Relaxed point defects in ZrMn6GaSi5 (P-6m2)

Each is one defect in a periodic cell, named by the atoms that it adds and removes. Nearby atoms may have rearranged, and its site needn't be the most stable one. Unless it was free, the lattice is the bulk crystal's, which may come from another functional.

One Zr vacancy (Ga8Mn48Si40Zr7), relaxed in r2SCAN:
103
Lattice="5.0082 -8.6744 0 -10.0164 0 0 0 0 -15.8583" pbc="T T T"
Mn -5.008 -4.333 -13.862
Mn -6.257 -2.17 -13.862
Mn -3.759 -2.17 -13.862
Mn -2.483 -8.659 -13.815
Mn 2.483 -8.659 -13.815
Mn -3.732 -6.495 -13.815
Mn -1.259 -6.51 -13.842
Mn 1.259 -6.51 -13.842
Mn 3.732 -6.495 -13.815
Mn 0 -4.33 -13.842
Mn -1.249 -2.194 -13.815
Mn 1.249 -2.194 -13.815
Si 0 0 -13.304
Si 0 -8.67 -13.129
Si -2.501 -4.339 -13.129
Si 2.501 -4.339 -13.129
Si -2.49 -7.22 -11.888
Si 2.49 -7.22 -11.888
Si -5.008 -5.766 -11.894
Si 0 -5.783 -11.896
Si -5.008 -2.891 -11.905
Si 0 -2.908 -11.888
Si -7.497 -1.454 -11.894
Si -2.519 -1.454 -11.894
Si -7.511 -4.336 -10.665
Si -2.506 -4.336 -10.665
Si -5.008 -0.002 -10.665
Si 0 0 -10.711
Mn -2.505 -8.666 -9.953
Mn 2.505 -8.666 -9.953
Mn -3.749 -6.511 -9.953
Mn 3.749 -6.511 -9.953
Mn -1.244 -2.172 -9.953
Mn 1.244 -2.172 -9.953
Mn -1.259 -6.51 -9.946
Mn 1.259 -6.51 -9.946
Mn -5.008 -4.326 -9.95
Mn 0 -4.329 -9.946
Mn -6.251 -2.174 -9.95
Mn -3.766 -2.174 -9.95
Si -2.505 -7.229 -7.929
Si 2.505 -7.229 -7.929
Ga -5.008 -5.784 -7.929
Ga 0 -5.783 -7.929
Zr -2.504 -4.337 -7.929
Zr 2.504 -4.337 -7.929
Si -5.008 -2.891 -7.929
Si 0 -2.89 -7.929
Ga -7.513 -1.445 -7.929
Ga -2.503 -1.445 -7.929
Zr -5.008 0 -7.929
Zr 0 0 -7.931
Mn -2.505 -8.666 -5.905
Mn 2.505 -8.666 -5.905
Mn -3.749 -6.511 -5.905
Mn -1.259 -6.51 -5.912
Mn 1.259 -6.51 -5.912
Mn 3.749 -6.511 -5.905
Mn -5.008 -4.326 -5.909
Mn 0 -4.329 -5.912
Mn -6.251 -2.174 -5.909
Mn -3.766 -2.174 -5.909
Mn -1.244 -2.172 -5.905
Mn 1.244 -2.172 -5.905
Si -7.511 -4.336 -5.193
Si -2.506 -4.336 -5.193
Si -5.008 -0.002 -5.193
Si 0 0 -5.15
Si -2.49 -7.221 -3.97
Si 2.49 -7.221 -3.97
Si -5.008 -5.766 -3.964
Si 0 -5.783 -3.963
Si -5.008 -2.891 -3.953
Si 0 -2.908 -3.97
Si -7.498 -1.454 -3.964
Si -2.519 -1.454 -3.964
Si 0 -8.67 -2.729
Si -2.501 -4.339 -2.729
Si 2.501 -4.339 -2.729
Si 0 0 -2.557
Mn -2.483 -8.659 -2.043
Mn 2.483 -8.659 -2.043
Mn -3.733 -6.495 -2.043
Mn -1.259 -6.51 -2.016
Mn 1.259 -6.51 -2.016
Mn 3.733 -6.495 -2.043
Mn -5.008 -4.334 -1.996
Mn 0 -4.33 -2.016
Mn -6.257 -2.17 -1.996
Mn -3.759 -2.17 -1.996
Mn -1.249 -2.194 -2.043
Mn 1.249 -2.194 -2.043
Si -2.54 -7.249 0
Si 2.54 -7.249 0
Ga -5.008 -5.91 0
Ga 0 -5.783 0
Zr -7.5 -4.33 0
Zr -2.517 -4.33 0
Si -5.008 -2.891 0
Si 0 -2.85 0
Ga -7.622 -1.382 0
Ga -2.394 -1.382 0
Zr -5.008 -0.015 0

One Mn vacancy (Ga8Mn47Si40Zr8, net moment 2.4 μB), relaxed in r2SCAN:
103
Lattice="5.0082 -8.6744 0 -10.0164 0 0 0 0 -15.8583" pbc="T T T"
Si 2.509 -7.235 -15.854
Si -5 -2.892 -15.854
Si 0.005 -2.894 -15.856
Ga -2.503 -1.447 -15.857
Ga -4.941 -5.821 -15.802
Mn 2.49 -8.666 -13.841
Mn -2.58 -8.626 -13.848
Mn -6.235 -6.535 -13.821
Mn -1.332 -6.464 -13.848
Mn 1.258 -6.511 -13.847
Mn -4.97 -4.345 -13.821
Mn 0.012 -4.326 -13.842
Mn -6.253 -2.171 -13.847
Mn -3.771 -2.16 -13.841
Mn -1.244 -2.173 -13.841
Mn 1.248 -2.184 -13.842
Si -0.018 -8.664 -13.131
Si -7.508 -4.34 -13.126
Si -2.446 -4.223 -13.122
Si -0.07 -0.107 -13.122
Si -2.547 -7.204 -11.891
Si 2.462 -7.242 -11.89
Si -4.974 -5.803 -11.889
Si 0.019 -5.777 -11.896
Si -0.014 -2.884 -11.899
Si -5.017 -2.849 -11.89
Si -7.508 -1.466 -11.896
Si -2.495 -1.451 -11.898
Si -0.013 -8.667 -10.673
Si 5.006 -8.669 -10.671
Si -7.508 -4.34 -10.67
Si -2.509 -4.338 -10.671
Mn -2.512 -8.664 -9.96
Mn -3.752 -6.508 -9.985
Mn -1.265 -6.504 -9.96
Mn 3.745 -6.512 -9.962
Mn -5.008 -4.324 -9.962
Mn 2.498 -8.665 -9.947
Mn 1.256 -6.51 -9.94
Mn -0.002 -4.326 -9.95
Mn -6.255 -2.17 -9.94
Mn -3.767 -2.169 -9.947
Mn -1.246 -2.172 -9.943
Mn 1.241 -2.173 -9.95
Zr -0.002 -8.673 -7.935
Si -2.514 -7.223 -7.945
Si 2.502 -7.229 -7.93
Ga -5.002 -5.786 -7.947
Ga -0.002 -5.781 -7.929
Zr -2.504 -4.331 -7.934
Zr 2.503 -4.337 -7.933
Si -5.008 -2.89 -7.93
Si 0.004 -2.894 -7.93
Ga -7.515 -1.445 -7.929
Ga -2.51 -1.442 -7.929
Zr -0.005 -0.004 -7.934
Mn -2.505 -8.663 -5.913
Mn 2.504 -8.665 -5.908
Mn -3.748 -6.51 -5.92
Mn -1.262 -6.511 -5.913
Mn 1.262 -6.511 -5.908
Mn 3.752 -6.511 -5.914
Mn -5.006 -4.331 -5.914
Mn 0.003 -4.328 -5.909
Mn -6.251 -2.174 -5.908
Mn -3.764 -2.174 -5.908
Mn -1.242 -2.174 -5.916
Mn 1.246 -2.175 -5.909
Si -7.508 -4.34 -5.194
Si -2.503 -4.339 -5.196
Si -10.014 0 -5.196
Si -5.008 0 -5.196
Si -2.52 -7.219 -3.964
Si 2.519 -7.226 -3.962
Si -4.994 -5.791 -3.958
Si 0.003 -5.782 -3.965
Si -5.003 -2.906 -3.962
Si -0.004 -2.889 -3.965
Si -2.494 -1.452 -3.964
Si -7.512 -1.448 -3.965
Si -7.51 -4.339 -2.733
Si -2.499 -4.342 -2.737
Si -10.009 -0.002 -2.737
Si -4.998 -0.006 -2.738
Mn -2.491 -8.669 -2.026
Mn 2.511 -8.667 -2.018
Mn -3.743 -6.513 -1.992
Mn -1.25 -6.52 -2.026
Mn 1.267 -6.512 -2.02
Mn 3.756 -6.507 -2
Mn -5.007 -4.336 -2
Mn 0.004 -4.329 -2.019
Mn -6.247 -2.178 -2.02
Mn -3.759 -2.178 -2.018
Mn -1.24 -2.176 -2.017
Mn 1.247 -2.176 -2.019
Si -2.524 -7.217 0
Ga -0.001 -5.785 -0.002
Zr -7.496 -4.347 0
Zr -2.485 -4.316 -0.005
Ga -7.51 -1.444 -0.002
Zr -5.002 -0.004 -0.007
Zr -0.009 -0.027 -0.005

One Ga vacancy (Ga7Mn48Si40Zr8), relaxed in r2SCAN:
103
Lattice="5.0082 -8.6744 0 -10.0164 0 0 0 0 -15.8583" pbc="T T T"
Mn -3.756 -6.506 -13.914
Mn 3.756 -6.506 -13.914
Mn -5.008 -4.337 -13.914
Mn -2.506 -8.664 -13.835
Mn 2.506 -8.664 -13.835
Mn -1.262 -6.509 -13.835
Mn 1.262 -6.509 -13.835
Mn 0 -4.327 -13.845
Mn -6.252 -2.175 -13.835
Mn -3.764 -2.175 -13.835
Mn -1.243 -2.174 -13.845
Mn 1.243 -2.174 -13.845
Si -2.499 -4.334 -13.133
Si 2.499 -4.334 -13.133
Si -5.008 0 -13.127
Si 0 -0.005 -13.133
Si -2.528 -7.215 -11.906
Si 2.528 -7.215 -11.906
Si -5.008 -5.783 -11.931
Si 0 -5.772 -11.897
Si -5.008 -2.919 -11.906
Si 0 -2.891 -11.9
Si -7.522 -1.451 -11.897
Si -2.494 -1.451 -11.897
Si -5.008 -8.667 -10.671
Si -7.506 -4.341 -10.671
Si -2.51 -4.341 -10.671
Si -5.008 0 -10.666
Mn -2.505 -8.663 -9.953
Mn 2.505 -8.663 -9.953
Mn -3.752 -6.508 -9.959
Mn -1.262 -6.511 -9.953
Mn 1.262 -6.511 -9.953
Mn 3.752 -6.508 -9.959
Mn -5.008 -4.333 -9.959
Mn 0 -4.327 -9.952
Mn -6.251 -2.175 -9.953
Mn -3.766 -2.175 -9.953
Mn -1.243 -2.174 -9.952
Mn 1.243 -2.174 -9.952
Si -2.511 -7.225 -7.929
Si 2.511 -7.225 -7.929
Ga -5.008 -5.783 -7.929
Ga 0 -5.783 -7.929
Zr -2.502 -4.336 -7.929
Zr 2.502 -4.336 -7.929
Si -5.008 -2.899 -7.929
Si 0 -2.891 -7.929
Ga -7.513 -1.446 -7.929
Ga -2.504 -1.446 -7.929
Zr -5.008 0 -7.929
Zr 0 -0.003 -7.929
Mn -2.505 -8.663 -5.905
Mn 2.505 -8.663 -5.905
Mn -3.752 -6.508 -5.899
Mn -1.262 -6.511 -5.905
Mn 1.262 -6.511 -5.905
Mn 3.752 -6.508 -5.899
Mn -5.008 -4.333 -5.899
Mn 0 -4.327 -5.906
Mn -6.251 -2.175 -5.905
Mn -3.766 -2.175 -5.905
Mn -1.243 -2.174 -5.906
Mn 1.243 -2.174 -5.906
Si -5.008 -8.667 -5.187
Si -7.506 -4.341 -5.187
Si -2.51 -4.341 -5.187
Si -5.008 0 -5.192
Si -2.528 -7.215 -3.953
Si 2.528 -7.215 -3.953
Si 0 -5.772 -3.961
Si -5.008 -2.919 -3.953
Si 0 -2.891 -3.959
Si -7.522 -1.451 -3.961
Si -2.494 -1.451 -3.961
Si -5.008 -5.783 -3.927
Si -2.499 -4.334 -2.725
Si 2.499 -4.334 -2.725
Si -5.008 0 -2.732
Si 0 -0.005 -2.725
Mn -2.506 -8.664 -2.024
Mn 2.506 -8.664 -2.024
Mn -1.262 -6.509 -2.024
Mn 1.262 -6.509 -2.024
Mn 0 -4.327 -2.014
Mn -6.252 -2.175 -2.024
Mn -3.764 -2.175 -2.024
Mn -1.243 -2.174 -2.014
Mn 1.243 -2.174 -2.014
Mn -3.756 -6.506 -1.944
Mn 3.756 -6.506 -1.944
Mn -5.008 -4.337 -1.944
Zr -5.008 -8.624 0
Si -2.485 -7.24 0
Si 2.485 -7.24 0
Ga 0 -5.776 0
Zr -7.469 -4.362 0
Zr -2.547 -4.362 0
Si -5.008 -2.87 0
Si 0 -2.891 0
Ga -7.518 -1.449 0
Ga -2.498 -1.449 0
Zr -5.008 0 0

One Si vacancy (Ga8Mn48Si39Zr8, net moment 2.9 μB), relaxed in r2SCAN:
103
Lattice="5.0082 -8.6744 0 -10.0164 0 0 0 0 -15.8583" pbc="T T T"
Si -2.51 -7.225 -15.854
Si 2.51 -7.225 -15.854
Si -5.008 -2.898 -15.854
Ga -5.008 -5.783 -15.815
Zr -2.503 -4.337 -15.849
Zr 2.503 -4.337 -15.849
Zr 0 -0.001 -15.849
Mn -2.498 -8.673 -13.857
Mn 2.498 -8.673 -13.857
Mn -1.25 -6.512 -13.857
Mn 1.25 -6.512 -13.857
Mn -6.256 -2.164 -13.857
Mn -3.761 -2.164 -13.857
Mn -3.743 -6.514 -13.763
Mn 3.743 -6.514 -13.763
Mn -5.008 -4.322 -13.763
Mn 0 -4.329 -13.839
Mn -1.245 -2.173 -13.839
Mn 1.245 -2.173 -13.839
Si -2.484 -4.325 -13.113
Si 2.484 -4.325 -13.113
Si -5.008 0 -13.127
Si 0 -0.024 -13.113
Si -2.368 -7.308 -11.894
Si 2.368 -7.308 -11.894
Si 0 -5.785 -11.894
Si 0 -2.891 -11.894
Si -5.008 -2.734 -11.894
Si -7.511 -1.445 -11.894
Si -2.506 -1.445 -11.894
Si -2.484 -4.325 -10.674
Si 2.484 -4.325 -10.674
Si -5.008 0 -10.66
Si 0 -0.024 -10.674
Mn -3.743 -6.514 -10.024
Mn 3.743 -6.514 -10.024
Mn -5.008 -4.322 -10.024
Mn -2.498 -8.673 -9.93
Mn 2.498 -8.673 -9.93
Mn -1.25 -6.512 -9.93
Mn 1.25 -6.512 -9.93
Mn 0 -4.329 -9.949
Mn -6.256 -2.164 -9.93
Mn -3.761 -2.164 -9.93
Mn -1.245 -2.173 -9.949
Mn 1.245 -2.173 -9.949
Ga -5.008 -5.783 -7.973
Si -2.51 -7.225 -7.934
Si 2.51 -7.225 -7.934
Ga 0 -5.777 -7.919
Zr -2.503 -4.337 -7.939
Zr 2.503 -4.337 -7.939
Si -5.008 -2.898 -7.934
Si 0 -2.891 -7.93
Ga -7.517 -1.449 -7.919
Ga -2.499 -1.449 -7.919
Zr -5.008 0 -7.925
Zr 0 -0.001 -7.939
Mn -2.504 -8.663 -5.904
Mn 2.504 -8.663 -5.904
Mn -3.752 -6.508 -5.928
Mn -1.262 -6.511 -5.904
Mn 1.262 -6.511 -5.904
Mn 3.752 -6.508 -5.928
Mn -5.008 -4.332 -5.928
Mn 0 -4.325 -5.909
Mn -6.251 -2.174 -5.904
Mn -3.766 -2.174 -5.904
Mn -1.241 -2.175 -5.909
Mn 1.241 -2.175 -5.909
Si -5.008 -8.671 -5.198
Si -7.509 -4.339 -5.198
Si -2.507 -4.339 -5.198
Si -5.008 0 -5.19
Si -2.532 -7.213 -3.965
Si 2.532 -7.213 -3.965
Si -5.008 -5.783 -3.965
Si 0 -5.769 -3.965
Si -5.008 -2.924 -3.965
Si 0 -2.891 -3.965
Si -7.524 -1.452 -3.965
Si -2.492 -1.452 -3.965
Si -5.008 -8.671 -2.731
Si -7.509 -4.339 -2.731
Si -2.507 -4.339 -2.731
Si -5.008 0 -2.739
Mn -2.504 -8.663 -2.026
Mn 2.504 -8.663 -2.026
Mn -3.752 -6.508 -2.001
Mn -1.262 -6.511 -2.026
Mn 1.262 -6.511 -2.026
Mn 3.752 -6.508 -2.001
Mn -5.008 -4.332 -2.001
Mn 0 -4.325 -2.02
Mn -6.251 -2.174 -2.026
Mn -3.766 -2.174 -2.026
Mn -1.241 -2.175 -2.02
Mn 1.241 -2.175 -2.02
Ga 0 -5.777 -0.01
Si 0 -2.891 0.001
Ga -7.517 -1.449 -0.01
Ga -2.499 -1.449 -0.01
Zr -5.008 0 -0.004
